Relaxed structures from a DFT study of Se on Si's site in Si (Fd-3m)

They can include metastable forms and reference structures, such as a clean host or a free molecule. Learned potentials proposed many of the starting structures, and made any amorphous part.

A periodic cell (SeSi215, charge +1, net moment 1 μB), relaxed in HSE06:
216
Lattice="16.3327 0 0 0 0 16.3327 0 -16.3327 0" pbc="T T T"
Si 0.682 -15.651 0.685
Si 6.126 -15.651 0.682
Si 11.567 -15.652 0.683
Si 3.404 -12.929 0.681
Si 8.846 -12.929 0.681
Si 14.291 -12.928 0.683
Si 0.682 -10.206 0.682
Si 6.125 -10.208 0.681
Si 11.568 -10.207 0.681
Si 3.404 -7.486 0.681
Si 8.847 -7.486 0.681
Si 14.29 -7.487 0.682
Si 0.681 -4.766 0.683
Si 6.125 -4.765 0.681
Si 11.568 -4.765 0.681
Si 3.405 -2.042 0.683
Si 8.845 -2.043 0.682
Si 14.29 -2.043 0.685
Si 4.765 -14.29 2.041
Si 10.207 -14.29 2.042
Si 15.652 -14.289 2.042
Si 2.043 -11.568 2.041
Si 7.486 -11.568 2.042
Si 12.929 -11.568 2.042
Si 4.764 -8.847 2.042
Si 10.207 -8.847 2.042
Si 15.652 -8.847 2.042
Si 2.043 -6.126 2.042
Si 7.486 -6.126 2.042
Si 12.929 -6.126 2.041
Si 4.765 -3.404 2.042
Si 10.207 -3.404 2.041
Si 15.652 -3.405 2.042
Si 2.044 -0.681 2.042
Si 7.486 -0.681 2.042
Si 12.928 -0.681 2.042
Si 3.405 -15.652 3.4
Si 8.845 -15.651 3.401
Si 14.29 -15.651 3.399
Si 0.681 -12.928 3.4
Si 6.125 -12.929 3.402
Si 11.568 -12.929 3.402
Si 3.404 -10.207 3.402
Si 8.847 -10.208 3.403
Si 14.29 -10.206 3.401
Si 0.682 -7.487 3.401
Si 6.125 -7.486 3.403
Si 11.568 -7.487 3.402
Si 3.404 -4.765 3.402
Si 8.846 -4.765 3.402
Si 14.291 -4.766 3.4
Si 0.682 -2.043 3.399
Si 6.126 -2.043 3.401
Si 11.567 -2.042 3.4
Si 2.047 -14.286 4.758
Si 7.486 -14.29 4.762
Si 12.93 -14.292 4.761
Si 4.765 -11.567 4.762
Si 10.208 -11.569 4.764
Si 15.654 -11.565 4.76
Si 2.043 -8.846 4.762
Si 7.486 -8.847 4.763
Si 12.929 -8.848 4.762
Si 4.764 -6.125 4.763
Si 10.206 -6.126 4.762
Si 15.65 -6.129 4.76
Si 2.041 -3.402 4.761
Si 7.485 -3.404 4.762
Si 12.925 -3.408 4.757
Si 4.768 -0.678 4.76
Si 10.204 -0.683 4.76
Si 15.652 -0.681 4.754
Si 0.682 -15.651 6.11
Si 6.127 -15.652 6.122
Si 11.563 -15.647 6.119
Si 3.404 -12.928 6.123
Si 8.846 -12.929 6.124
Si 14.285 -12.924 6.119
Si 0.681 -10.206 6.123
Si 6.125 -10.207 6.124
Si 11.568 -10.207 6.124
Si 3.404 -7.487 6.124
Si 8.846 -7.486 6.124
Si 14.291 -7.488 6.122
Si 0.686 -4.77 6.119
Si 6.125 -4.765 6.124
Si 11.567 -4.766 6.123
Si 3.409 -2.047 6.119
Si 8.844 -2.042 6.122
Si 14.29 -2.043 6.109
Si 4.77 -14.286 7.481
Si 10.205 -14.292 7.486
Si 15.675 -14.272 7.467
Si 2.047 -11.563 7.481
Si 7.486 -11.568 7.485
Si 12.93 -11.566 7.486
Si 4.765 -8.846 7.485
Si 10.207 -8.847 7.485
Si 15.652 -8.847 7.484
Si 2.041 -6.128 7.486
Si 7.485 -6.126 7.485
Si 12.925 -6.131 7.481
Si 4.766 -3.402 7.486
Si 10.201 -3.408 7.481
Si 15.629 -3.422 7.467
Si 2.06 -0.658 7.467
Si 7.486 -0.681 7.484
Si 12.911 -0.704 7.467
Si 14.192 -15.553 8.748
Si 0.779 -2.141 8.748
Si 3.418 -15.651 8.846
Si 8.843 -15.651 8.845
Si 0.682 -12.915 8.846
Si 6.127 -12.928 8.847
Si 11.563 -12.924 8.841
Si 3.405 -10.206 8.847
Si 8.845 -10.206 8.846
Si 14.29 -10.204 8.845
Si 0.682 -7.49 8.845
Si 6.126 -7.487 8.846
Si 11.567 -7.488 8.847
Si 3.409 -4.77 8.841
Si 8.844 -4.766 8.847
Si 14.29 -4.779 8.846
Si 6.129 -2.043 8.845
Si 11.553 -2.043 8.846
Si 2.06 -14.272 10.185
Si 7.486 -14.289 10.208
Si 12.911 -14.272 10.231
Si 4.768 -11.565 10.206
Si 10.204 -11.565 10.21
Si 15.652 -11.56 10.208
Si 2.044 -8.847 10.208
Si 7.486 -8.847 10.208
Si 12.928 -8.847 10.208
Si 4.768 -6.129 10.21
Si 10.204 -6.129 10.206
Si 15.652 -6.134 10.208
Si 2.06 -3.422 10.232
Si 7.486 -3.405 10.208
Si 12.911 -3.422 10.185
Si 4.773 -0.681 10.208
Si 10.198 -0.681 10.208
Se 15.652 -0.681 10.208
Si 6.129 -15.651 11.571
Si 11.554 -15.651 11.571
Si 3.409 -12.924 11.575
Si 8.844 -12.928 11.569
Si 14.29 -12.915 11.571
Si 0.682 -10.204 11.571
Si 6.126 -10.206 11.57
Si 11.567 -10.206 11.569
Si 3.405 -7.488 11.569
Si 8.845 -7.487 11.57
Si 14.29 -7.49 11.571
Si 0.682 -4.779 11.571
Si 6.127 -4.766 11.569
Si 11.563 -4.77 11.575
Si 3.418 -2.043 11.571
Si 8.843 -2.043 11.571
Si 0.779 -15.553 11.668
Si 14.193 -2.14 11.668
Si 4.766 -14.292 12.93
Si 10.201 -14.286 12.935
Si 15.629 -14.272 12.949
Si 2.041 -11.566 12.93
Si 7.485 -11.568 12.931
Si 12.925 -11.563 12.935
Si 4.765 -8.847 12.931
Si 10.206 -8.847 12.931
Si 15.652 -8.847 12.932
Si 2.047 -6.131 12.935
Si 7.486 -6.126 12.931
Si 12.93 -6.128 12.93
Si 4.77 -3.408 12.935
Si 10.205 -3.402 12.93
Si 15.675 -3.422 12.949
Si 2.06 -0.704 12.949
Si 7.486 -0.681 12.932
Si 12.911 -0.658 12.949
Si 8.844 -15.652 14.293
Si 14.29 -15.651 14.307
Si 3.409 -15.647 14.298
Si 0.686 -12.924 14.298
Si 6.125 -12.929 14.292
Si 11.567 -12.928 14.293
Si 3.404 -10.207 14.292
Si 8.846 -10.207 14.292
Si 14.291 -10.206 14.294
Si 0.681 -7.488 14.293
Si 6.125 -7.487 14.292
Si 11.568 -7.487 14.293
Si 3.404 -4.766 14.293
Si 8.846 -4.765 14.292
Si 14.285 -4.77 14.298
Si 0.682 -2.043 14.307
Si 6.127 -2.042 14.294
Si 11.563 -2.048 14.298
Si 2.041 -14.292 15.655
Si 7.485 -14.29 15.654
Si 12.925 -14.286 15.659
Si 4.764 -11.569 15.653
Si 10.206 -11.567 15.654
Si 15.65 -11.565 15.656
Si 2.043 -8.847 15.654
Si 7.486 -8.847 15.653
Si 12.929 -8.847 15.654
Si 4.765 -6.126 15.654
Si 10.208 -6.125 15.653
Si 15.654 -6.129 15.656
Si 2.047 -3.408 15.659
Si 7.486 -3.404 15.654
Si 12.93 -3.402 15.655
Si 4.768 -0.683 15.656
Si 10.204 -0.679 15.656
Si 15.652 -0.681 15.662

A periodic cell (SeSi215, charge +2), relaxed in HSE06:
216
Lattice="16.3327 0 0 0 0 16.3327 0 -16.3327 0" pbc="T T T"
Si 6.125 -15.65 0.68
Si 11.566 -15.652 0.683
Si 0.683 -15.649 0.687
Si 3.406 -12.927 0.683
Si 8.846 -12.929 0.682
Si 14.291 -12.927 0.683
Si 0.682 -10.208 0.68
Si 6.126 -10.207 0.681
Si 11.568 -10.207 0.682
Si 3.404 -7.487 0.682
Si 8.846 -7.487 0.681
Si 14.289 -7.486 0.68
Si 0.681 -4.766 0.683
Si 6.126 -4.765 0.682
Si 11.566 -4.767 0.683
Si 3.405 -2.042 0.683
Si 8.847 -2.043 0.68
Si 14.288 -2.044 0.687
Si 4.766 -14.29 2.041
Si 10.206 -14.29 2.042
Si 15.652 -14.288 2.042
Si 2.043 -11.567 2.041
Si 7.486 -11.568 2.042
Si 12.929 -11.567 2.042
Si 4.765 -8.847 2.042
Si 10.207 -8.847 2.042
Si 15.652 -8.847 2.042
Si 2.043 -6.127 2.042
Si 7.486 -6.126 2.042
Si 12.929 -6.127 2.041
Si 4.766 -3.404 2.042
Si 10.206 -3.404 2.041
Si 15.652 -3.406 2.042
Si 2.045 -0.681 2.042
Si 7.486 -0.681 2.042
Si 12.927 -0.681 2.042
Si 3.405 -15.652 3.4
Si 8.847 -15.65 3.403
Si 14.288 -15.65 3.396
Si 0.681 -12.927 3.4
Si 6.126 -12.929 3.402
Si 11.566 -12.927 3.4
Si 3.404 -10.207 3.402
Si 8.846 -10.207 3.402
Si 14.289 -10.208 3.403
Si 0.682 -7.486 3.403
Si 6.126 -7.487 3.402
Si 11.568 -7.487 3.401
Si 3.406 -4.767 3.4
Si 8.846 -4.765 3.401
Si 14.291 -4.766 3.4
Si 0.683 -2.044 3.396
Si 6.125 -2.043 3.403
Si 11.566 -2.042 3.4
Si 15.652 -0.681 4.747
Si 2.05 -14.283 4.755
Si 7.486 -14.29 4.762
Si 12.929 -14.29 4.757
Si 4.767 -11.566 4.761
Si 10.207 -11.568 4.762
Si 15.656 -11.568 4.763
Si 2.043 -8.847 4.762
Si 7.486 -8.847 4.762
Si 12.929 -8.847 4.762
Si 4.765 -6.126 4.762
Si 10.205 -6.128 4.761
Si 15.648 -6.126 4.763
Si 2.042 -3.403 4.757
Si 7.486 -3.404 4.762
Si 12.922 -3.411 4.755
Si 4.765 -0.677 4.763
Si 10.207 -0.684 4.763
Si 0.681 -15.652 6.1
Si 6.128 -15.652 6.122
Si 11.563 -15.64 6.119
Si 3.406 -12.927 6.122
Si 8.845 -12.927 6.122
Si 14.279 -12.925 6.119
Si 0.681 -10.205 6.122
Si 6.126 -10.207 6.123
Si 11.566 -10.206 6.122
Si 3.406 -7.488 6.122
Si 8.846 -7.487 6.123
Si 14.291 -7.489 6.122
Si 0.693 -4.769 6.119
Si 6.127 -4.767 6.122
Si 11.566 -4.767 6.121
Si 3.408 -2.054 6.119
Si 8.844 -2.042 6.122
Si 14.291 -2.042 6.1
Si 4.772 -14.283 7.478
Si 10.201 -14.29 7.485
Si 15.686 -14.272 7.466
Si 2.05 -11.56 7.478
Si 7.486 -11.567 7.484
Si 12.929 -11.562 7.485
Si 4.766 -8.847 7.484
Si 10.206 -8.847 7.484
Si 15.652 -8.847 7.482
Si 2.042 -6.132 7.485
Si 7.486 -6.127 7.484
Si 12.922 -6.133 7.478
Si 4.771 -3.403 7.485
Si 10.199 -3.411 7.478
Si 15.619 -3.422 7.466
Si 7.486 -0.681 7.482
Si 12.911 -0.714 7.466
Si 2.061 -0.647 7.466
Si 3.427 -15.652 8.847
Si 8.84 -15.649 8.844
Si 14.205 -15.566 8.76
Si 0.681 -12.905 8.847
Si 6.128 -12.927 8.847
Si 11.563 -12.925 8.834
Si 3.405 -10.205 8.847
Si 8.847 -10.208 8.845
Si 14.288 -10.201 8.844
Si 0.683 -7.493 8.844
Si 6.125 -7.486 8.845
Si 11.566 -7.489 8.847
Si 3.408 -4.769 8.834
Si 8.844 -4.766 8.847
Si 14.291 -4.788 8.847
Si 0.767 -2.128 8.761
Si 6.132 -2.044 8.844
Si 11.545 -2.042 8.847
Si 2.061 -14.272 10.174
Si 7.486 -14.288 10.208
Si 12.911 -14.272 10.241
Si 4.765 -11.568 10.204
Si 10.207 -11.568 10.212
Si 15.652 -11.553 10.208
Si 2.045 -8.847 10.208
Si 7.486 -8.847 10.208
Si 12.927 -8.847 10.208
Si 4.765 -6.126 10.212
Si 10.207 -6.126 10.204
Si 15.652 -6.141 10.208
Si 2.061 -3.422 10.241
Si 7.486 -3.406 10.208
Si 12.91 -3.422 10.174
Si 4.78 -0.681 10.208
Si 10.191 -0.681 10.208
Se 15.652 -0.681 10.208
Si 11.545 -15.652 11.569
Si 6.132 -15.649 11.572
Si 3.408 -12.925 11.582
Si 8.844 -12.927 11.569
Si 14.291 -12.906 11.569
Si 0.683 -10.201 11.572
Si 6.125 -10.208 11.571
Si 11.566 -10.205 11.569
Si 3.405 -7.489 11.569
Si 8.847 -7.486 11.571
Si 14.288 -7.493 11.572
Si 0.681 -4.788 11.569
Si 6.128 -4.766 11.569
Si 11.563 -4.769 11.582
Si 3.427 -2.042 11.569
Si 8.84 -2.044 11.572
Si 0.767 -15.566 11.655
Si 14.204 -2.128 11.656
Si 4.771 -14.29 12.931
Si 10.199 -14.283 12.938
Si 15.619 -14.272 12.95
Si 2.042 -11.562 12.931
Si 7.486 -11.567 12.932
Si 12.922 -11.56 12.938
Si 4.766 -8.847 12.932
Si 10.206 -8.847 12.932
Si 15.652 -8.847 12.933
Si 2.05 -6.133 12.938
Si 7.486 -6.127 12.932
Si 12.929 -6.132 12.931
Si 4.772 -3.411 12.938
Si 10.201 -3.403 12.931
Si 15.686 -3.422 12.95
Si 2.061 -0.714 12.95
Si 7.486 -0.68 12.933
Si 12.91 -0.647 12.95
Si 8.844 -15.652 14.294
Si 14.291 -15.652 14.316
Si 3.408 -15.64 14.297
Si 0.693 -12.925 14.297
Si 6.127 -12.927 14.294
Si 11.566 -12.927 14.294
Si 3.406 -10.206 14.294
Si 8.846 -10.207 14.293
Si 14.291 -10.205 14.294
Si 0.681 -7.489 14.294
Si 6.126 -7.487 14.293
Si 11.566 -7.488 14.294
Si 3.406 -4.767 14.294
Si 8.845 -4.767 14.294
Si 14.279 -4.769 14.297
Si 11.563 -2.054 14.297
Si 0.681 -2.042 14.316
Si 6.128 -2.042 14.294
Si 2.042 -14.29 15.659
Si 7.486 -14.29 15.654
Si 12.922 -14.283 15.661
Si 4.765 -11.568 15.654
Si 10.205 -11.566 15.655
Si 15.648 -11.568 15.653
Si 2.043 -8.847 15.654
Si 7.486 -8.847 15.654
Si 12.929 -8.847 15.654
Si 4.767 -6.128 15.655
Si 10.207 -6.126 15.654
Si 15.656 -6.126 15.653
Si 2.05 -3.411 15.661
Si 7.486 -3.404 15.654
Si 12.929 -3.403 15.659
Si 4.765 -0.684 15.653
Si 10.207 -0.677 15.653
Si 15.652 -0.681 15.669

A periodic cell (SeSi215, charge +2), relaxed in HSE06:
216
Lattice="16.3327 0 0 0 0 16.3327 0 -16.3327 0" pbc="T T T"
Si 6.125 -15.65 0.68
Si 11.567 -15.652 0.683
Si 0.684 -15.649 0.687
Si 3.406 -12.927 0.683
Si 8.846 -12.928 0.682
Si 14.291 -12.927 0.683
Si 0.683 -10.208 0.68
Si 6.126 -10.207 0.681
Si 11.568 -10.207 0.681
Si 3.404 -7.487 0.681
Si 8.846 -7.487 0.681
Si 14.289 -7.485 0.68
Si 0.681 -4.766 0.683
Si 6.126 -4.765 0.682
Si 11.566 -4.767 0.683
Si 3.405 -2.042 0.683
Si 8.847 -2.043 0.68
Si 14.289 -2.044 0.687
Si 4.766 -14.289 2.041
Si 10.206 -14.29 2.042
Si 15.652 -14.288 2.041
Si 2.043 -11.567 2.041
Si 7.486 -11.567 2.041
Si 12.929 -11.567 2.042
Si 4.765 -8.847 2.041
Si 10.207 -8.847 2.041
Si 15.652 -8.847 2.041
Si 2.043 -6.127 2.042
Si 7.486 -6.126 2.041
Si 12.929 -6.127 2.041
Si 4.766 -3.404 2.042
Si 10.206 -3.404 2.041
Si 15.652 -3.406 2.041
Si 2.045 -0.68 2.041
Si 7.486 -0.68 2.041
Si 12.927 -0.68 2.041
Si 3.406 -15.652 3.4
Si 8.847 -15.65 3.403
Si 14.289 -15.649 3.396
Si 0.681 -12.927 3.4
Si 6.126 -12.928 3.401
Si 11.566 -12.927 3.4
Si 3.404 -10.207 3.401
Si 8.846 -10.207 3.402
Si 14.29 -10.208 3.403
Si 0.683 -7.485 3.403
Si 6.126 -7.487 3.402
Si 11.568 -7.487 3.401
Si 3.406 -4.767 3.4
Si 8.846 -4.765 3.401
Si 14.291 -4.766 3.4
Si 0.684 -2.044 3.396
Si 6.125 -2.043 3.403
Si 11.567 -2.042 3.4
Si 15.652 -0.68 4.747
Si 2.05 -14.283 4.755
Si 7.486 -14.29 4.761
Si 12.93 -14.29 4.757
Si 4.767 -11.566 4.761
Si 10.207 -11.567 4.762
Si 15.656 -11.568 4.763
Si 2.043 -8.846 4.761
Si 7.486 -8.847 4.762
Si 12.929 -8.847 4.761
Si 4.765 -6.126 4.762
Si 10.205 -6.127 4.761
Si 15.648 -6.125 4.763
Si 2.043 -3.403 4.757
Si 7.486 -3.404 4.761
Si 12.922 -3.41 4.755
Si 4.765 -0.677 4.763
Si 10.207 -0.684 4.763
Si 0.681 -15.652 6.1
Si 6.128 -15.652 6.122
Si 11.564 -15.64 6.119
Si 3.406 -12.927 6.121
Si 8.845 -12.927 6.122
Si 14.279 -12.925 6.119
Si 0.681 -10.205 6.122
Si 6.126 -10.207 6.123
Si 11.566 -10.206 6.121
Si 3.406 -7.488 6.122
Si 8.846 -7.487 6.123
Si 14.291 -7.489 6.122
Si 0.693 -4.769 6.119
Si 6.127 -4.767 6.122
Si 11.566 -4.767 6.121
Si 3.408 -2.054 6.119
Si 8.844 -2.042 6.122
Si 14.291 -2.042 6.1
Si 4.773 -14.283 7.478
Si 10.201 -14.29 7.485
Si 15.686 -14.272 7.466
Si 2.05 -11.56 7.478
Si 7.486 -11.567 7.484
Si 12.93 -11.562 7.485
Si 4.766 -8.846 7.484
Si 10.206 -8.847 7.484
Si 15.652 -8.847 7.482
Si 2.043 -6.131 7.485
Si 7.486 -6.127 7.484
Si 12.922 -6.133 7.478
Si 4.771 -3.403 7.485
Si 10.2 -3.41 7.478
Si 15.619 -3.422 7.466
Si 7.486 -0.68 7.482
Si 12.911 -0.714 7.466
Si 2.061 -0.647 7.466
Si 3.427 -15.652 8.847
Si 8.84 -15.649 8.844
Si 14.205 -15.565 8.76
Si 0.681 -12.905 8.846
Si 6.128 -12.927 8.846
Si 11.564 -12.924 8.834
Si 3.406 -10.205 8.847
Si 8.847 -10.208 8.845
Si 14.289 -10.201 8.844
Si 0.684 -7.493 8.844
Si 6.125 -7.485 8.845
Si 11.567 -7.489 8.847
Si 3.408 -4.769 8.834
Si 8.844 -4.766 8.847
Si 14.291 -4.788 8.847
Si 0.767 -2.128 8.76
Si 6.132 -2.044 8.844
Si 11.545 -2.042 8.847
Si 2.061 -14.272 10.174
Si 7.486 -14.288 10.208
Si 12.911 -14.271 10.241
Si 4.765 -11.568 10.204
Si 10.207 -11.568 10.212
Si 15.652 -11.552 10.208
Si 2.045 -8.847 10.208
Si 7.486 -8.847 10.208
Si 12.927 -8.847 10.208
Si 4.765 -6.126 10.212
Si 10.207 -6.126 10.204
Si 15.652 -6.141 10.208
Si 2.061 -3.422 10.241
Si 7.486 -3.406 10.208
Si 12.911 -3.422 10.174
Si 4.781 -0.68 10.208
Si 10.192 -0.68 10.208
Se 15.652 -0.681 10.208
Si 11.545 -15.652 11.569
Si 6.132 -15.649 11.572
Si 3.408 -12.925 11.581
Si 8.844 -12.927 11.569
Si 14.291 -12.906 11.569
Si 0.684 -10.201 11.572
Si 6.125 -10.208 11.571
Si 11.567 -10.205 11.569
Si 3.406 -7.489 11.569
Si 8.847 -7.485 11.571
Si 14.289 -7.492 11.572
Si 0.681 -4.788 11.569
Si 6.128 -4.766 11.569
Si 11.564 -4.769 11.581
Si 3.427 -2.042 11.569
Si 8.84 -2.044 11.572
Si 0.767 -15.566 11.655
Si 14.205 -2.128 11.655
Si 4.771 -14.29 12.931
Si 10.2 -14.283 12.938
Si 15.619 -14.272 12.949
Si 2.043 -11.562 12.931
Si 7.486 -11.567 12.931
Si 12.922 -11.56 12.938
Si 4.766 -8.847 12.931
Si 10.206 -8.847 12.931
Si 15.652 -8.847 12.933
Si 2.05 -6.133 12.938
Si 7.486 -6.127 12.931
Si 12.93 -6.131 12.931
Si 4.772 -3.41 12.938
Si 10.201 -3.403 12.931
Si 15.686 -3.422 12.949
Si 2.061 -0.714 12.949
Si 7.486 -0.68 12.933
Si 12.911 -0.647 12.949
Si 8.844 -15.652 14.294
Si 14.291 -15.652 14.315
Si 3.408 -15.64 14.297
Si 0.693 -12.924 14.296
Si 6.127 -12.927 14.294
Si 11.566 -12.927 14.294
Si 3.406 -10.206 14.294
Si 8.846 -10.207 14.292
Si 14.291 -10.205 14.293
Si 0.681 -7.489 14.293
Si 6.126 -7.487 14.292
Si 11.566 -7.488 14.294
Si 3.406 -4.767 14.294
Si 8.845 -4.767 14.294
Si 14.279 -4.769 14.296
Si 11.564 -2.054 14.296
Si 0.681 -2.042 14.315
Si 6.128 -2.042 14.294
Si 2.042 -14.29 15.659
Si 7.486 -14.29 15.654
Si 12.922 -14.283 15.661
Si 4.765 -11.567 15.653
Si 10.205 -11.566 15.655
Si 15.648 -11.568 15.653
Si 2.043 -8.847 15.654
Si 7.486 -8.847 15.653
Si 12.929 -8.846 15.654
Si 4.767 -6.127 15.655
Si 10.207 -6.126 15.653
Si 15.656 -6.126 15.653
Si 2.05 -3.41 15.66
Si 7.486 -3.404 15.654
Si 12.93 -3.403 15.659
Si 4.765 -0.684 15.653
Si 10.207 -0.676 15.653
Si 15.652 -0.68 15.669

A periodic cell (SeSi215), relaxed in HSE06:
216
Lattice="16.3327 0 0 0 0 16.3327 0 -16.3327 0" pbc="T T T"
Si 0.681 -15.652 0.682
Si 6.128 -15.652 0.683
Si 11.567 -15.652 0.683
Si 3.402 -12.931 0.68
Si 8.847 -12.93 0.68
Si 14.291 -12.928 0.683
Si 0.681 -10.205 0.683
Si 6.125 -10.208 0.68
Si 11.569 -10.208 0.681
Si 3.403 -7.486 0.681
Si 8.848 -7.485 0.68
Si 14.291 -7.488 0.683
Si 0.681 -4.766 0.683
Si 6.125 -4.764 0.681
Si 11.57 -4.763 0.68
Si 3.405 -2.042 0.683
Si 8.844 -2.042 0.683
Si 14.291 -2.042 0.682
Si 4.765 -14.291 2.041
Si 10.208 -14.291 2.042
Si 15.652 -14.291 2.041
Si 2.042 -11.568 2.041
Si 7.486 -11.569 2.041
Si 12.93 -11.568 2.042
Si 4.764 -8.847 2.041
Si 10.208 -8.847 2.041
Si 15.652 -8.847 2.041
Si 2.042 -6.125 2.042
Si 7.486 -6.125 2.041
Si 12.93 -6.125 2.041
Si 4.765 -3.403 2.042
Si 10.208 -3.403 2.041
Si 15.652 -3.403 2.041
Si 2.042 -0.68 2.041
Si 7.486 -0.68 2.041
Si 12.93 -0.68 2.041
Si 3.405 -15.652 3.4
Si 8.844 -15.652 3.4
Si 14.291 -15.652 3.401
Si 0.681 -12.928 3.4
Si 6.125 -12.93 3.402
Si 11.57 -12.931 3.403
Si 3.403 -10.208 3.402
Si 8.848 -10.208 3.403
Si 14.291 -10.205 3.4
Si 0.681 -7.488 3.4
Si 6.125 -7.485 3.403
Si 11.569 -7.486 3.402
Si 3.402 -4.763 3.403
Si 8.847 -4.764 3.402
Si 14.291 -4.765 3.4
Si 0.681 -2.042 3.401
Si 6.128 -2.042 3.4
Si 11.567 -2.042 3.4
Si 2.045 -14.288 4.759
Si 7.487 -14.291 4.763
Si 12.932 -14.293 4.765
Si 4.765 -11.568 4.763
Si 10.209 -11.57 4.764
Si 15.653 -11.563 4.758
Si 2.042 -8.846 4.763
Si 7.486 -8.847 4.763
Si 12.93 -8.848 4.763
Si 4.763 -6.124 4.764
Si 10.208 -6.125 4.763
Si 15.651 -6.13 4.758
Si 2.04 -3.401 4.765
Si 7.485 -3.403 4.763
Si 12.927 -3.405 4.759
Si 4.77 -0.679 4.758
Si 10.202 -0.681 4.758
Si 15.652 -0.68 4.761
Si 6.127 -15.652 6.123
Si 11.564 -15.652 6.119
Si 0.684 -15.649 6.117
Si 3.403 -12.93 6.124
Si 8.848 -12.931 6.125
Si 14.291 -12.924 6.119
Si 0.681 -10.206 6.123
Si 6.125 -10.208 6.124
Si 11.57 -10.209 6.125
Si 3.402 -7.485 6.125
Si 8.847 -7.486 6.124
Si 14.291 -7.488 6.123
Si 0.681 -4.769 6.12
Si 6.124 -4.763 6.125
Si 11.569 -4.764 6.124
Si 3.408 -2.042 6.12
Si 8.845 -2.042 6.123
Si 14.288 -2.045 6.117
Si 4.769 -14.288 7.483
Si 10.209 -14.293 7.487
Si 15.668 -14.274 7.468
Si 2.045 -11.564 7.483
Si 7.487 -11.568 7.485
Si 12.932 -11.57 7.487
Si 4.765 -8.846 7.485
Si 10.208 -8.847 7.485
Si 15.652 -8.847 7.485
Si 2.04 -6.123 7.487
Si 7.485 -6.125 7.485
Si 12.927 -6.129 7.483
Si 4.763 -3.401 7.487
Si 10.204 -3.405 7.483
Si 15.636 -3.419 7.469
Si 2.059 -0.664 7.469
Si 7.486 -0.68 7.485
Si 12.913 -0.696 7.468
Si 14.182 -15.542 8.736
Si 0.789 -2.149 8.739
Si 8.846 -15.652 8.846
Si 3.41 -15.649 8.844
Si 0.684 -12.923 8.844
Si 6.127 -12.928 8.847
Si 11.564 -12.925 8.846
Si 3.405 -10.206 8.847
Si 8.844 -10.205 8.847
Si 14.291 -10.206 8.846
Si 0.681 -7.487 8.846
Si 6.128 -7.488 8.847
Si 11.567 -7.488 8.847
Si 3.408 -4.769 8.846
Si 8.845 -4.765 8.847
Si 14.288 -4.771 8.844
Si 6.127 -2.042 8.846
Si 11.562 -2.045 8.844
Si 2.059 -14.274 10.192
Si 7.486 -14.291 10.208
Si 12.913 -14.274 10.224
Si 4.77 -11.563 10.207
Si 10.202 -11.563 10.209
Si 15.652 -11.566 10.208
Si 2.042 -8.847 10.208
Si 7.486 -8.847 10.208
Si 12.93 -8.847 10.208
Si 4.77 -6.13 10.209
Si 10.202 -6.13 10.207
Si 15.652 -6.127 10.208
Si 2.059 -3.42 10.224
Si 7.486 -3.403 10.208
Si 12.913 -3.42 10.192
Si 4.767 -0.68 10.208
Si 10.205 -0.68 10.208
Se 15.652 -0.68 10.208
Si 6.127 -15.652 11.569
Si 11.562 -15.649 11.572
Si 3.408 -12.925 11.569
Si 8.845 -12.928 11.569
Si 14.288 -12.923 11.572
Si 0.681 -10.206 11.569
Si 6.128 -10.205 11.569
Si 11.567 -10.206 11.569
Si 3.405 -7.488 11.569
Si 8.844 -7.488 11.569
Si 14.291 -7.487 11.569
Si 0.684 -4.771 11.572
Si 6.127 -4.766 11.569
Si 11.564 -4.769 11.569
Si 3.411 -2.045 11.572
Si 8.846 -2.042 11.569
Si 0.79 -15.544 11.678
Si 14.183 -2.151 11.678
Si 4.763 -14.293 12.928
Si 10.204 -14.288 12.933
Si 15.637 -14.274 12.947
Si 2.04 -11.57 12.928
Si 7.485 -11.568 12.93
Si 12.927 -11.564 12.933
Si 4.765 -8.848 12.93
Si 10.208 -8.846 12.93
Si 15.652 -8.847 12.93
Si 2.045 -6.13 12.933
Si 7.487 -6.125 12.93
Si 12.932 -6.123 12.928
Si 4.769 -3.405 12.933
Si 10.209 -3.401 12.928
Si 15.668 -3.42 12.947
Si 2.059 -0.696 12.947
Si 7.486 -0.68 12.93
Si 12.913 -0.665 12.947
Si 3.408 -15.652 14.296
Si 8.845 -15.652 14.293
Si 14.288 -15.649 14.298
Si 0.681 -12.925 14.296
Si 6.124 -12.931 14.29
Si 11.569 -12.93 14.291
Si 3.402 -10.209 14.29
Si 8.847 -10.208 14.291
Si 14.291 -10.206 14.293
Si 0.681 -7.488 14.293
Si 6.125 -7.486 14.291
Si 11.57 -7.485 14.29
Si 3.403 -4.764 14.291
Si 8.848 -4.763 14.29
Si 14.291 -4.769 14.296
Si 0.684 -2.045 14.298
Si 6.127 -2.042 14.293
Si 11.564 -2.042 14.296
Si 2.04 -14.293 15.651
Si 7.485 -14.291 15.653
Si 12.928 -14.288 15.657
Si 4.763 -11.57 15.651
Si 10.208 -11.568 15.653
Si 15.652 -11.563 15.658
Si 2.042 -8.848 15.653
Si 7.486 -8.847 15.652
Si 12.93 -8.846 15.653
Si 4.765 -6.125 15.653
Si 10.209 -6.124 15.651
Si 15.653 -6.13 15.658
Si 2.045 -3.405 15.657
Si 7.487 -3.403 15.653
Si 12.932 -3.401 15.651
Si 4.77 -0.681 15.658
Si 10.203 -0.68 15.658
Si 15.652 -0.68 15.655
